Relaxed structures from a DFT study of these cases:
- bis(ethylbenzene)molybdenum adsorbed on a full inhibitor layer of acetic acid (bound by AcOH + OH* → C2H3O2* + H2O; 5.4 per nm²) on amorphous Al2O3 with 7.2 OH per nm²
- the reaction [C2H3O2]* + Mo(PhEt)2 → [C2H3O2]Mo(PhEt)* + PhEt (Mo(PhEt)2 = bis(ethylbenzene)molybdenum) at a full inhibitor layer of acetic acid (bound by AcOH + OH* → C2H3O2* + H2O; 5.4 per nm²) on amorphous Al2O3 with 7.2 OH per nm²
- the reaction O-H* + Mo(PhEt)2 → O-Mo(PhEt)(PhEt·H)* (Mo(PhEt)2 = bis(ethylbenzene)molybdenum) at a full inhibitor layer of acetic acid (bound by AcOH + OH* → C2H3O2* + H2O; 5.4 per nm²) on amorphous Al2O3 with 7.2 OH per nm²
- bis(ethylbenzene)molybdenum adsorbed on a full inhibitor layer of acetic acid (bound by AcOH + OH* → C2H3O2* + H2O; 5.4 per nm²), less one molecule per cell, on amorphous Al2O3 with 7.2 OH per nm²
- the reaction [C2H3O2]* + Mo(PhEt)2 → [C2H3O2]Mo(PhEt)* + PhEt (Mo(PhEt)2 = bis(ethylbenzene)molybdenum) at a full inhibitor layer of acetic acid (bound by AcOH + OH* → C2H3O2* + H2O; 5.4 per nm²), less one molecule per cell, on amorphous Al2O3 with 7.2 OH per nm²
- the reaction O-H* + Mo(PhEt)2 → O-Mo(PhEt)(PhEt·H)* (Mo(PhEt)2 = bis(ethylbenzene)molybdenum) at a full inhibitor layer of acetic acid (bound by AcOH + OH* → C2H3O2* + H2O; 5.4 per nm²), less one molecule per cell, on amorphous Al2O3 with 7.2 OH per nm²

They can include metastable forms and reference structures, such as a clean host or a free molecule. Learned potentials proposed many of the starting structures, and made any amorphous part.

A slab (Al36C28H46MoO67), relaxed in r2SCAN+rVV10 with the first 52 atoms held:
178
Lattice="10.3634 0 0 -0.0736 10.699 0 0 0 32.5" pbc="T T F"
H 0.559 4.656 6
H 9.607 0.713 6.199
H 5.632 10.403 6.731
O 0.467 5.129 6.829
O 9.748 10.666 6.761
H 9.216 6.821 7.071
O 5.081 10.394 7.52
H 5.85 3.325 7.611
H 1.074 0.032 7.696
O 8.667 6.339 7.703
O 9.895 2.857 7.856
O 7.309 9.059 7.923
O 7.394 1.112 8.008
O 5.21 2.731 8.013
O 2.407 3.369 8.13
Al 9.449 4.684 8.081
Al 1.776 5.05 8.104
O 2.843 6.349 8.106
Al 8.641 10.293 8.097
O 1.708 0.529 8.281
Al 1.059 2.227 8.485
Al 5.694 1.061 8.626
O 7.882 4.029 8.639
O 9.609 8.793 8.656
Al 8.473 2.212 8.85
Al 5.698 9.097 8.78
Al 8.071 7.672 8.858
O 3.776 9.044 9.201
Al 3.864 3.176 9.336
O 0.419 4.942 9.326
O 9.387 0.712 9.424
Al 3.141 7.388 9.432
O 4.031 1.361 9.509
O 6.329 7.542 9.528
Al 2.936 10.63 9.5
O 5.972 10.427 9.972
Al 6.879 4.149 10.114
O 0.801 2.328 10.245
O 5.134 4.168 10.174
Al 10.305 8.272 10.16
O 1.593 7.613 10.329
O 9.011 7.104 10.36
O 7.605 2.534 10.503
O 2.728 4.054 10.619
Al 0.226 0.58 10.739
O 4.096 6.629 10.674
Al 0.954 4.024 10.781
O 1.936 10.629 10.955
O 7.274 5.504 11.122
Al 5.875 6.843 11.183
O 9.971 9.604 11.252
Al 4.009 4.947 11.604
Al 5.892 10.15 11.624
Al 8.891 5.905 11.669
O 10.037 4.526 11.907
Al 8.073 1.895 12.085
Al 2.004 7.328 12.115
O 6.402 8.499 12.119
O 9.738 1.285 12.237
O 6.901 0.646 12.523
O 2.439 5.672 12.548
O 5.284 5.941 12.627
O 4.457 10.62 12.57
Al 2.576 10.472 12.686
O 0.339 7.503 12.755
O 4.427 3.642 12.899
Al 10.076 9.149 12.93
O 2.898 8.608 13.035
O 7.708 3.245 13.159
O 2.357 1.481 13.328
O 8.589 5.931 13.412
O 0.89 10.259 13.541
Al 0.452 1.276 13.721
Al 6.061 3.55 13.711
Al 9.481 4.312 13.78
Al 6.942 8.608 13.846
Al 5.645 0.476 13.926
O 8.715 8.588 13.932
Al 3.555 2.529 14.068
O 0.161 2.927 14.235
Al 2.135 5.382 14.27
Al 5.099 6.169 14.336
Al 9.682 6.958 14.427
O 5.321 2.078 14.49
O 0.438 5.539 14.597
O 5.494 7.876 14.589
Al 3.675 8.356 14.664
O 6.803 10.168 14.746
O 3.421 6.504 14.829
O 6.114 4.864 14.948
O 2.726 3.842 14.96
O 4.144 10.245 15.058
O 9.569 0.918 15.261
O 0.441 8.073 15.44
O 8.706 4.012 15.503
H 2.085 3.538 15.664
Al 8.156 10.631 15.791
O 3.299 1.366 15.942
Al 9.774 2.641 15.91
O 8.422 6.691 15.863
Al 7.522 5.157 16.02
O 2.489 8.597 16.036
C 3.826 0.271 16.111
C 1.39 7.985 16.248
H 8.232 7.514 16.355
O 0.958 3.036 16.749
O 7.292 0.986 16.932
O 8.357 9.195 16.855
O 5.682 6.561 17.191
H 1.993 6.323 17.396
C 1.292 7.162 17.484
H 4.194 9.391 17.508
C 4.145 10.475 17.46
H 5.23 0.169 17.615
O 8.861 2.42 17.571
H 0.289 6.768 17.632
O 6.972 4.839 17.7
C 7.785 1.815 17.777
C 1.6 2.946 17.903
C 5.979 5.654 17.973
H 1.353 0.835 18.111
C 8.644 9.31 18.147
H 3.566 0.182 18.228
O 2.411 3.792 18.236
H 1.617 7.757 18.338
H 8.534 7.215 18.606
O 9.226 10.273 18.608
C 1.296 1.733 18.729
H 5.973 2.247 18.771
H 7.059 8.112 18.895
C 7.01 2.028 19.03
H 4.394 4.73 18.998
C 8.147 8.165 18.982
H 0.267 1.773 19.084
C 5.231 5.395 19.239
H 7.026 1.095 19.6
H 1.977 1.672 19.576
H 7.426 2.833 19.625
H 4.808 6.319 19.63
H 9.558 3.763 19.706
H 1.995 5.833 19.875
H 5.861 4.909 19.983
H 8.441 8.3 20.019
H 0.423 7.793 20.195
H 2.811 8.641 20.157
H 1.624 9.95 20.29
H 8.47 5.85 20.527
C 9.387 3.898 20.768
C 2.044 9.081 20.8
H 2.933 3.805 20.923
C 2.015 5.763 20.957
C 0.947 8.062 21.115
C 8.767 5.086 21.237
H 10.255 1.99 21.346
C 2.553 4.596 21.558
C 9.775 2.898 21.693
H 2.538 9.42 21.714
C 1.481 6.811 21.755
H 0.202 8.517 21.775
H 5.919 6.104 22.155
Mo 0.409 4.863 22.28
H 8.08 7.371 22.438
C 8.545 5.3 22.623
C 2.557 4.464 22.967
C 9.569 3.104 23.079
C 6.316 6.339 23.145
C 7.833 6.535 23.1
C 1.489 6.663 23.167
H 2.952 3.566 23.428
C 8.958 4.298 23.539
H 5.81 7.238 23.504
H 9.89 2.351 23.791
C 2.016 5.494 23.773
H 6.049 5.514 23.808
H 1.066 7.448 23.785
H 8.203 6.801 24.094
H 8.807 4.455 24.602
H 2.002 5.389 24.851

A slab (Al36C28H46MoO67), relaxed in r2SCAN+rVV10 with the first 52 atoms held:
178
Lattice="10.3634 0 0 -0.0736 10.699 0 0 0 32.5" pbc="T T F"
H 0.559 4.656 6
H 9.607 0.713 6.199
H 5.632 10.403 6.731
O 0.467 5.129 6.829
O 9.748 10.666 6.761
H 9.216 6.821 7.071
O 5.081 10.394 7.52
H 5.85 3.325 7.611
H 1.074 0.032 7.696
O 8.667 6.339 7.703
O 9.895 2.857 7.856
O 7.309 9.059 7.923
O 7.394 1.112 8.008
O 5.21 2.731 8.013
O 2.407 3.369 8.13
Al 9.449 4.684 8.081
Al 1.776 5.05 8.104
O 2.843 6.349 8.106
Al 8.641 10.293 8.097
O 1.708 0.529 8.281
Al 1.059 2.227 8.485
Al 5.694 1.061 8.626
O 7.882 4.029 8.639
O 9.609 8.793 8.656
Al 8.473 2.212 8.85
Al 5.698 9.097 8.78
Al 8.071 7.672 8.858
O 3.776 9.044 9.201
Al 3.864 3.176 9.336
O 0.419 4.942 9.326
O 9.387 0.712 9.424
Al 3.141 7.388 9.432
O 4.031 1.361 9.509
O 6.329 7.542 9.528
Al 2.936 10.63 9.5
O 5.972 10.427 9.972
Al 6.879 4.149 10.114
O 0.801 2.328 10.245
O 5.134 4.168 10.174
Al 10.305 8.272 10.16
O 1.593 7.613 10.329
O 9.011 7.104 10.36
O 7.605 2.534 10.503
O 2.728 4.054 10.619
Al 0.226 0.58 10.739
O 4.096 6.629 10.674
Al 0.954 4.024 10.781
O 1.936 10.629 10.955
O 7.274 5.504 11.122
Al 5.875 6.843 11.183
O 9.971 9.604 11.252
Al 4.009 4.947 11.604
Al 5.893 10.149 11.623
Al 8.891 5.905 11.67
O 10.038 4.525 11.907
Al 8.073 1.895 12.085
Al 2.002 7.324 12.114
O 6.405 8.498 12.117
O 9.739 1.282 12.239
O 6.9 0.647 12.52
O 2.441 5.671 12.556
O 5.284 5.942 12.628
O 4.456 10.62 12.564
O 0.336 7.501 12.75
Al 2.577 10.471 12.683
O 4.427 3.642 12.897
Al 10.076 9.149 12.928
O 2.897 8.607 13.029
O 7.707 3.243 13.161
O 2.356 1.48 13.326
O 8.591 5.93 13.414
O 0.891 10.255 13.547
Al 0.454 1.274 13.722
Al 6.06 3.549 13.711
Al 9.487 4.313 13.782
Al 6.944 8.608 13.845
Al 5.642 0.476 13.922
O 8.718 8.589 13.934
Al 3.553 2.531 14.064
O 0.162 2.924 14.238
Al 2.138 5.387 14.282
Al 5.101 6.17 14.339
Al 9.69 6.96 14.423
O 5.317 2.077 14.487
O 0.439 5.539 14.599
O 5.497 7.877 14.586
Al 3.674 8.352 14.655
O 6.802 10.169 14.739
O 3.425 6.509 14.835
O 6.119 4.864 14.946
O 2.729 3.842 14.964
O 4.148 10.241 15.048
O 9.57 0.914 15.267
O 0.454 8.061 15.438
O 8.714 4.013 15.503
H 2.103 3.536 15.678
Al 8.142 10.644 15.791
O 3.295 1.353 15.94
Al 9.778 2.638 15.913
O 8.428 6.698 15.862
Al 7.531 5.161 16.012
O 2.498 8.613 16.038
C 3.832 0.263 16.105
C 1.351 8.135 16.302
H 8.235 7.519 16.353
O 0.966 2.998 16.758
O 7.268 1.016 16.908
O 8.329 9.213 16.867
O 5.657 6.564 17.19
H 4.277 9.39 17.486
C 4.161 10.47 17.452
H 5.215 0.227 17.631
O 8.849 2.426 17.568
O 6.977 4.86 17.691
H 0.29 6.974 17.745
C 1.099 7.701 17.708
C 7.761 1.839 17.76
C 1.631 2.815 17.89
H 1.263 0.716 18.041
C 5.974 5.66 17.968
H 2.012 7.287 18.134
H 3.546 0.125 18.216
O 2.512 3.582 18.229
C 8.537 9.335 18.172
H 0.821 8.582 18.295
H 8.341 7.233 18.576
C 1.255 1.598 18.684
H 5.941 2.302 18.727
O 9.083 10.305 18.663
H 6.921 8.192 18.929
H 0.232 1.683 19.047
C 6.971 2.068 19.001
H 4.442 4.669 19.009
C 8.013 8.19 18.987
C 5.24 5.384 19.238
H 1.933 1.473 19.526
H 6.967 1.138 19.574
H 7.392 2.869 19.597
H 4.768 6.29 19.614
H 9.607 3.641 19.686
H 2.129 5.715 19.869
H 5.893 4.946 19.992
H 8.332 8.288 20.022
H 3.179 8.296 20.153
H 8.815 5.905 20.337
H 0.732 7.808 20.495
H 2.285 9.761 20.582
H 2.865 3.512 20.684
C 9.425 3.863 20.731
C 2.177 5.542 20.939
C 2.605 8.782 20.947
C 8.969 5.153 21.103
H 9.988 1.891 21.448
C 2.599 4.273 21.407
C 1.402 7.927 21.351
H 6.453 6.828 21.581
C 9.634 2.877 21.726
H 3.277 8.935 21.794
C 1.803 6.567 21.852
H 0.829 8.441 22.127
Mo 0.521 4.717 22.238
H 8.745 7.603 22.231
C 8.741 5.487 22.464
C 6.717 6.979 22.63
C 2.624 4.003 22.795
C 8.228 6.851 22.835
H 6.362 7.968 22.928
C 9.411 3.196 23.088
H 2.919 3.023 23.152
H 6.175 6.233 23.215
C 1.846 6.285 23.242
C 8.971 4.494 23.453
C 2.238 5.007 23.716
H 9.59 2.45 23.855
H 1.546 7.053 23.947
H 8.484 7.058 23.877
H 8.812 4.738 24.498
H 2.246 4.803 24.78

A slab (Al36C28H46MoO67), relaxed in r2SCAN+rVV10 with the first 52 atoms held:
178
Lattice="10.3634 0 0 -0.0736 10.699 0 0 0 32.5" pbc="T T F"
H 0.559 4.656 6
H 9.607 0.713 6.199
H 5.632 10.403 6.731
O 0.467 5.129 6.829
O 9.748 10.666 6.761
H 9.216 6.821 7.071
O 5.081 10.394 7.52
H 5.85 3.325 7.611
H 1.074 0.032 7.696
O 8.667 6.339 7.703
O 9.895 2.857 7.856
O 7.309 9.059 7.923
O 7.394 1.112 8.008
O 5.21 2.731 8.013
O 2.407 3.369 8.13
Al 9.449 4.684 8.081
Al 1.776 5.05 8.104
O 2.843 6.349 8.106
Al 8.641 10.293 8.097
O 1.708 0.529 8.281
Al 1.059 2.227 8.485
Al 5.694 1.061 8.626
O 7.882 4.029 8.639
O 9.609 8.793 8.656
Al 8.473 2.212 8.85
Al 5.698 9.097 8.78
Al 8.071 7.672 8.858
O 3.776 9.044 9.201
Al 3.864 3.176 9.336
O 0.419 4.942 9.326
O 9.387 0.712 9.424
Al 3.141 7.388 9.432
O 4.031 1.361 9.509
O 6.329 7.542 9.528
Al 2.936 10.63 9.5
O 5.972 10.427 9.972
Al 6.879 4.149 10.114
O 0.801 2.328 10.245
O 5.134 4.168 10.174
Al 10.305 8.272 10.16
O 1.593 7.613 10.329
O 9.011 7.104 10.36
O 7.605 2.534 10.503
O 2.728 4.054 10.619
Al 0.226 0.58 10.739
O 4.096 6.629 10.674
Al 0.954 4.024 10.781
O 1.936 10.629 10.955
O 7.274 5.504 11.122
Al 5.875 6.843 11.183
O 9.971 9.604 11.252
Al 4.009 4.947 11.604
Al 5.892 10.15 11.624
Al 8.892 5.905 11.67
O 10.037 4.525 11.907
Al 8.074 1.895 12.085
Al 2.003 7.33 12.115
O 6.404 8.5 12.12
O 9.737 1.284 12.235
O 6.905 0.642 12.524
O 2.441 5.676 12.548
O 5.284 5.942 12.626
O 4.459 10.622 12.57
Al 2.575 10.474 12.685
O 0.338 7.503 12.755
O 4.429 3.64 12.894
Al 10.073 9.148 12.932
O 2.896 8.611 13.039
O 7.711 3.247 13.159
O 2.352 1.484 13.319
O 8.589 5.931 13.414
O 0.888 10.259 13.543
Al 0.449 1.275 13.717
Al 6.061 3.554 13.709
Al 9.472 4.311 13.783
Al 6.942 8.614 13.849
Al 5.65 0.481 13.924
O 8.714 8.583 13.936
Al 3.555 2.528 14.065
O 0.149 2.922 14.234
Al 2.135 5.386 14.269
Al 5.1 6.174 14.334
Al 9.685 6.955 14.431
O 5.326 2.081 14.486
O 0.437 5.535 14.598
O 5.491 7.883 14.585
Al 3.673 8.356 14.667
O 3.423 6.506 14.833
O 6.799 10.172 14.757
O 2.726 3.846 14.948
O 6.114 4.867 14.944
O 4.138 10.252 15.057
O 9.554 0.912 15.267
O 0.462 8.07 15.433
O 8.701 4.01 15.515
H 2.091 3.543 15.658
Al 8.14 10.634 15.818
O 3.294 1.386 15.906
Al 9.769 2.634 15.905
O 8.444 6.676 15.876
Al 7.513 5.158 16.032
C 3.805 0.286 16.092
O 2.503 8.594 16.057
C 1.393 8 16.264
H 8.237 7.504 16.354
O 0.972 3.02 16.731
O 8.359 9.179 16.857
O 7.299 0.972 16.999
O 5.775 6.588 17.131
H 0.332 6.637 17.529
C 1.247 7.224 17.529
H 4.609 9.57 17.453
C 4.024 10.486 17.47
O 8.906 2.393 17.577
H 2.113 6.566 17.64
O 6.912 4.788 17.7
C 7.859 1.761 17.84
C 1.659 2.826 17.843
C 5.952 5.652 17.92
H 4.64 0.58 17.988
H 3.088 10.317 18.001
H 0.941 0.805 18.072
C 8.709 9.273 18.135
O 2.562 3.583 18.157
H 1.247 7.91 18.381
H 8.618 7.142 18.476
O 9.241 10.269 18.594
C 1.274 1.645 18.678
H 4.264 4.755 18.792
H 6.281 2.508 19.013
H 9.54 4.155 19.032
C 8.361 8.079 18.97
C 5.074 5.424 19.104
H 7.277 8.068 19.119
C 7.199 1.935 19.165
H 2.108 1.368 19.321
H 0.428 1.93 19.308
H 4.632 6.364 19.432
H 6.935 0.958 19.567
H 1.465 5.005 19.593
H 7.85 2.472 19.853
C 9.689 4.811 19.883
H 5.607 4.943 19.921
H 8.861 8.132 19.933
C 0.616 5.3 20.196
H 7.603 4.785 20.465
C 8.587 5.167 20.7
H 9.827 1.271 21.307
C 0.792 6.158 21.31
H 3.244 4.379 21.433
H 1.826 2.005 21.547
H 1.783 6.528 21.556
H 3.906 2.78 21.75
C 8.77 6.027 21.812
H 0.403 9.192 21.939
C 10.099 1.963 22.098
Mo 10.161 4.247 22.054
C 10.057 6.536 22.13
C 1.086 2.371 22.246
C 3.74 3.767 22.188
H 9.054 9.116 22.344
H 4.721 4.197 22.399
H 7.922 6.301 22.433
C 10.06 8.966 22.742
H 8.077 2.142 22.878
C 9.11 2.449 22.989
C 10.241 7.528 23.241
C 1.471 3.274 23.268
C 2.906 3.696 23.462
H 10.217 9.69 23.542
H 0.877 7.409 23.67
C 9.482 3.335 24.027
H 2.903 4.675 23.951
H 9.525 7.319 24.04
H 3.381 3.005 24.17
C 0.468 3.748 24.16
H 8.732 3.713 24.713
H 0.743 4.44 24.947

A slab (Al36C12H26O67), relaxed in r2SCAN+rVV10 with the first 52 atoms held:
141
Lattice="10.3634 0 0 -0.0736 10.699 0 0 0 27.5" pbc="T T F"
H 0.559 4.656 6
H 9.607 0.713 6.199
H 5.632 10.403 6.731
O 0.467 5.129 6.829
O 9.748 10.666 6.761
H 9.216 6.821 7.071
O 5.081 10.394 7.52
H 5.85 3.325 7.611
H 1.074 0.032 7.696
O 8.667 6.339 7.703
O 9.895 2.857 7.856
O 7.309 9.059 7.923
O 7.394 1.112 8.008
O 5.21 2.731 8.013
O 2.407 3.369 8.13
Al 9.449 4.684 8.081
Al 1.776 5.05 8.104
O 2.843 6.349 8.106
Al 8.641 10.293 8.097
O 1.708 0.529 8.281
Al 1.059 2.227 8.485
Al 5.694 1.061 8.626
O 7.882 4.029 8.639
O 9.609 8.793 8.656
Al 8.473 2.212 8.85
Al 5.698 9.097 8.78
Al 8.071 7.672 8.858
O 3.776 9.044 9.201
Al 3.864 3.176 9.336
O 0.419 4.942 9.326
O 9.387 0.712 9.424
Al 3.141 7.388 9.432
O 4.031 1.361 9.509
O 6.329 7.542 9.528
Al 2.936 10.63 9.5
O 5.972 10.427 9.972
Al 6.879 4.149 10.114
O 0.801 2.328 10.245
O 5.134 4.168 10.174
Al 10.305 8.272 10.16
O 1.593 7.613 10.329
O 9.011 7.104 10.36
O 7.605 2.534 10.503
O 2.728 4.054 10.619
Al 0.226 0.58 10.739
O 4.096 6.629 10.674
Al 0.954 4.024 10.781
O 1.936 10.629 10.955
O 7.274 5.504 11.122
Al 5.875 6.843 11.183
O 9.971 9.604 11.252
Al 4.009 4.947 11.604
Al 5.892 10.15 11.624
Al 8.891 5.905 11.668
O 10.037 4.526 11.906
Al 8.074 1.896 12.084
Al 2.004 7.331 12.117
O 6.404 8.5 12.12
O 9.738 1.284 12.235
O 6.905 0.643 12.523
O 2.441 5.676 12.548
O 5.285 5.942 12.627
O 4.46 10.621 12.576
Al 2.576 10.475 12.685
O 0.34 7.506 12.758
O 4.427 3.641 12.896
Al 10.074 9.151 12.931
O 2.896 8.612 13.042
O 7.709 3.249 13.155
O 2.355 1.483 13.32
O 8.59 5.932 13.412
O 0.888 10.26 13.544
Al 0.451 1.277 13.717
Al 6.061 3.556 13.706
Al 9.479 4.312 13.779
Al 6.942 8.614 13.848
Al 5.652 0.483 13.925
O 8.715 8.587 13.935
Al 3.555 2.527 14.073
O 0.158 2.926 14.232
Al 2.135 5.384 14.27
Al 5.098 6.174 14.334
Al 9.686 6.958 14.427
O 5.332 2.084 14.486
O 0.437 5.538 14.596
O 5.491 7.883 14.589
Al 3.671 8.355 14.672
O 3.422 6.507 14.831
O 6.8 10.172 14.754
O 6.113 4.868 14.944
O 2.726 3.847 14.951
O 4.138 10.256 15.072
O 9.558 0.919 15.263
O 0.455 8.067 15.444
O 8.704 4.01 15.502
H 2.092 3.543 15.663
Al 8.147 10.635 15.808
O 3.298 1.404 15.897
Al 9.778 2.641 15.906
O 8.433 6.683 15.867
Al 7.52 5.156 16.018
C 3.787 0.295 16.094
O 2.499 8.587 16.06
H 8.227 7.51 16.346
C 1.393 7.986 16.267
O 0.969 3.034 16.738
O 8.354 9.178 16.848
O 7.299 0.969 16.988
O 5.728 6.583 17.166
C 1.261 7.189 17.521
H 4.448 9.53 17.494
C 3.961 10.501 17.483
O 8.886 2.415 17.567
H 2.077 6.461 17.566
H 0.308 6.669 17.555
O 6.956 4.827 17.698
C 7.827 1.799 17.809
C 1.593 3.028 17.905
H 4.667 0.547 17.97
C 5.988 5.672 17.957
H 3.018 10.457 18.027
C 8.73 9.278 18.116
O 2.446 3.859 18.16
H 0.95 1.019 18.361
H 1.369 7.853 18.383
H 8.607 7.165 18.528
O 9.325 10.247 18.549
C 1.208 1.946 18.871
H 6.116 2.412 18.878
H 4.407 4.748 18.997
H 7.224 8.108 19.037
C 8.315 8.116 18.975
C 7.111 2.022 19.097
C 5.218 5.449 19.218
H 0.308 2.256 19.404
H 7 1.066 19.61
H 2.008 1.797 19.592
H 4.767 6.381 19.553
H 7.647 2.734 19.718
H 5.849 5.02 19.994
H 8.745 8.212 19.968

A slab (Al36C12H26O67), relaxed in r2SCAN+rVV10 with the first 52 atoms held:
141
Lattice="10.3634 0 0 -0.0736 10.699 0 0 0 27.5" pbc="T T F"
H 0.559 4.656 6
H 9.607 0.713 6.199
H 5.632 10.403 6.731
O 0.467 5.129 6.829
O 9.748 10.666 6.761
H 9.216 6.821 7.071
O 5.081 10.394 7.52
H 5.85 3.325 7.611
H 1.074 0.032 7.696
O 8.667 6.339 7.703
O 9.895 2.857 7.856
O 7.309 9.059 7.923
O 7.394 1.112 8.008
O 5.21 2.731 8.013
O 2.407 3.369 8.13
Al 9.449 4.684 8.081
Al 1.776 5.05 8.104
O 2.843 6.349 8.106
Al 8.641 10.293 8.097
O 1.708 0.529 8.281
Al 1.059 2.227 8.485
Al 5.694 1.061 8.626
O 7.882 4.029 8.639
O 9.609 8.793 8.656
Al 8.473 2.212 8.85
Al 5.698 9.097 8.78
Al 8.071 7.672 8.858
O 3.776 9.044 9.201
Al 3.864 3.176 9.336
O 0.419 4.942 9.326
O 9.387 0.712 9.424
Al 3.141 7.388 9.432
O 4.031 1.361 9.509
O 6.329 7.542 9.528
Al 2.936 10.63 9.5
O 5.972 10.427 9.972
Al 6.879 4.149 10.114
O 0.801 2.328 10.245
O 5.134 4.168 10.174
Al 10.305 8.272 10.16
O 1.593 7.613 10.329
O 9.011 7.104 10.36
O 7.605 2.534 10.503
O 2.728 4.054 10.619
Al 0.226 0.58 10.739
O 4.096 6.629 10.674
Al 0.954 4.024 10.781
O 1.936 10.629 10.955
O 7.274 5.504 11.122
Al 5.875 6.843 11.183
O 9.971 9.604 11.252
Al 4.009 4.947 11.604
Al 5.891 10.151 11.624
Al 8.891 5.903 11.668
O 10.038 4.525 11.906
Al 8.074 1.896 12.085
Al 2.004 7.331 12.117
O 6.403 8.5 12.12
O 9.738 1.284 12.236
O 6.905 0.644 12.523
O 2.441 5.676 12.549
O 5.286 5.942 12.627
O 4.459 10.623 12.575
Al 2.576 10.476 12.684
O 0.341 7.507 12.759
O 4.427 3.641 12.895
Al 10.075 9.151 12.932
O 2.897 8.614 13.039
O 7.71 3.248 13.156
O 2.354 1.485 13.319
O 8.592 5.931 13.411
O 0.889 10.261 13.545
Al 0.452 1.277 13.718
Al 6.06 3.557 13.704
Al 9.48 4.312 13.781
Al 6.942 8.616 13.847
Al 5.651 0.483 13.926
O 8.715 8.587 13.934
Al 3.556 2.528 14.071
O 0.16 2.926 14.234
Al 2.136 5.385 14.27
Al 5.099 6.176 14.335
Al 9.686 6.959 14.426
O 5.33 2.085 14.487
O 0.438 5.538 14.598
O 5.492 7.885 14.587
Al 3.672 8.358 14.669
O 3.422 6.51 14.83
O 6.803 10.175 14.754
O 6.114 4.869 14.943
O 2.729 3.848 14.954
O 4.143 10.254 15.071
O 9.559 0.921 15.264
O 0.451 8.068 15.445
O 8.705 4.01 15.505
H 2.097 3.544 15.667
Al 8.147 10.638 15.81
O 3.296 1.397 15.9
Al 9.78 2.642 15.908
O 8.43 6.683 15.866
Al 7.519 5.155 16.017
C 3.791 0.291 16.095
O 2.495 8.593 16.053
H 8.225 7.509 16.346
C 1.389 7.996 16.268
O 0.972 3.032 16.742
O 8.351 9.181 16.85
O 7.302 0.974 16.99
O 5.709 6.582 17.168
C 1.256 7.216 17.532
H 4.319 9.467 17.5
C 3.992 10.503 17.479
O 8.889 2.419 17.57
H 2.086 6.508 17.602
H 0.312 6.677 17.559
O 6.948 4.83 17.695
C 7.828 1.805 17.811
H 4.866 0.443 17.864
C 1.584 3.034 17.916
C 5.973 5.668 17.954
C 8.716 9.276 18.121
H 3.113 10.648 18.105
O 2.446 3.858 18.168
H 0.881 1.047 18.404
H 1.332 7.898 18.383
H 8.595 7.163 18.527
O 9.309 10.243 18.563
C 1.178 1.971 18.897
H 6.092 2.348 18.886
H 4.387 4.737 18.978
H 7.2 8.099 19.017
C 8.292 8.112 18.972
C 7.113 2.027 19.099
C 5.201 5.433 19.211
H 0.301 2.319 19.446
H 7.067 1.079 19.639
H 1.987 1.806 19.607
H 4.752 6.362 19.555
H 7.616 2.782 19.694
H 5.828 4.991 19.984
H 8.706 8.207 19.972
